Relaxed structures from a DFT study of the gas-phase insertion TiI4 + SiCl2 → Ti(SiCl2I)I3

They can include metastable forms and fragments. Learned potentials proposed many of the starting structures.

A free molecule (2 Cl, 4 I, 1 Si and 1 Ti atoms, singlet), relaxed in ωB97X-D3(BJ):
8
pbc="F F F"
Ti 1.253 0.351 -0.684
Cl -1.341 -2.235 0.145
Si -0.896 -0.26 0.422
Cl -2.456 0.834 -0.315
I -0.753 0.152 2.794
I 2.604 -1.308 0.587
I 1.179 2.746 -0.013
I 0.409 -0.28 -2.934
